Relaxed point defects in Bi3OSe3 (P63/m)

Each is one defect in a periodic cell, named by the atoms that it adds and removes. Nearby atoms may have rearranged, and its site needn't be the most stable one. Unless it was free, the lattice is the bulk crystal's, which may come from another functional.

One Se vacancy (Bi24O8Se23), relaxed in r2SCAN+rVV10:
55
Lattice="-4.3029 7.4529 -6.1049 0 0 -12.2099 -12.9087 -7.4529 -24.4197" pbc="T T T"
Bi -13.756 -4.608 -35.013
O -12.893 -2.576 -35
Bi -14.091 -0.708 -34.951
Bi -11.587 0.663 -32.11
O -12.893 2.467 -32.144
Se -14.174 -0.547 -32.007
Bi -10.771 -5.346 -31.942
Se -13.964 -4.683 -31.83
Bi -10.882 -2.166 -28.971
Bi -13.859 -4.286 -28.899
O -12.935 -2.436 -28.933
Se -11.063 -5.265 -28.845
Se -11.535 0.572 -28.79
Bi -7.751 -2.957 -26.111
Se -9.614 2.844 -26.058
Bi -10.767 -5.312 -25.996
Bi -11.59 0.66 -25.992
Se -10.552 -2.316 -25.947
O -12.891 2.454 -25.931
Se -13.95 -4.732 -25.732
Se -14.177 -0.565 -25.681
Se -7.59 -2.786 -23.26
Se -6.737 2.251 -23.194
Bi -9.579 2.981 -23.045
Bi -10.678 -2.625 -22.869
Bi -10.914 -5.756 -22.787
Se -11.441 0.495 -22.679
Se -5.791 -0.451 -20.207
Bi -7.772 -2.962 -19.954
Bi -6.532 2.373 -20.021
Se -9.606 2.852 -19.97
Se -10.559 -2.318 -19.847
Se -6.215 5.253 -19.611
Se -7.611 -2.748 -17.129
Se -6.735 2.226 -17.107
Bi -5.528 -0.651 -17
O -4.33 -2.484 -16.909
Bi -9.567 2.92 -16.931
O -8.617 4.945 -16.888
Bi -6.388 5.08 -16.697
Se -2.907 0.494 -16.611
Se -3.337 4.827 -16.45
Se -5.812 -0.442 -14.105
Bi -6.532 2.39 -13.888
Bi -3.131 0.688 -13.676
O -4.33 2.541 -13.744
Bi -3.366 4.522 -13.74
Se -6.189 5.273 -13.512
Bi -5.498 -0.686 -10.888
Bi -6.417 5.151 -10.599
Se -2.885 0.465 -10.497
Se -3.392 4.835 -10.319
O -4.327 2.563 -7.67
Bi -3.11 0.715 -7.567
Bi -3.387 4.55 -7.562
